Relaxed point defects in WRu3 (P63/mmc)

Each is one defect in a periodic cell, named by the atoms that it adds and removes. Nearby atoms may have rearranged, and its site needn't be the most stable one. Unless it was free, the lattice is the bulk crystal's, which may come from another functional.

One Ru vacancy (Ru35W12), relaxed in r2SCAN:
47
Lattice="8.2022 4.7355 0 -8.2022 4.7355 0 27.3407 0 8.6763" pbc="T T T"
Ru 4.083 0.813 1.082
W -0.036 3.181 1.084
W 5.504 3.181 1.085
Ru 8.213 3.161 1.095
Ru -1.362 5.523 1.085
Ru 1.361 5.505 1.087
Ru 4.107 5.505 1.082
Ru 6.83 5.523 1.084
Ru 9.587 5.549 1.087
W 2.734 7.921 1.085
Ru 5.457 7.896 1.074
Ru 10.935 1.584 3.235
Ru 4.07 3.936 3.22
Ru 8.213 6.321 3.241
Ru 9.598 8.674 3.225
W 8.191 1.592 3.264
Ru 6.841 3.95 3.258
Ru 9.571 3.948 3.259
Ru 12.302 3.949 3.253
Ru 15.032 3.948 3.252
W 5.478 6.334 3.258
W 10.941 6.324 3.289
Ru 13.665 6.314 3.262
Ru 17.778 0.791 5.417
Ru 13.672 3.157 5.41
W 16.404 3.17 5.423
Ru 19.136 3.157 5.435
W 21.864 3.159 5.407
Ru 12.292 5.51 5.437
Ru 15.038 5.514 5.443
Ru 17.771 5.514 5.402
Ru 20.517 5.51 5.408
Ru 23.233 5.527 5.429
Ru 16.404 7.891 5.423
W 19.147 7.895 5.438
Ru 21.874 1.584 7.61
W 24.618 1.592 7.582
Ru 17.776 3.948 7.593
Ru 20.507 3.949 7.593
Ru 23.238 3.948 7.586
Ru 25.968 3.95 7.587
Ru 28.739 3.936 7.626
Ru 19.144 6.314 7.583
W 21.868 6.324 7.556
Ru 24.596 6.321 7.604
W 27.33 6.334 7.587
Ru 23.211 8.674 7.62
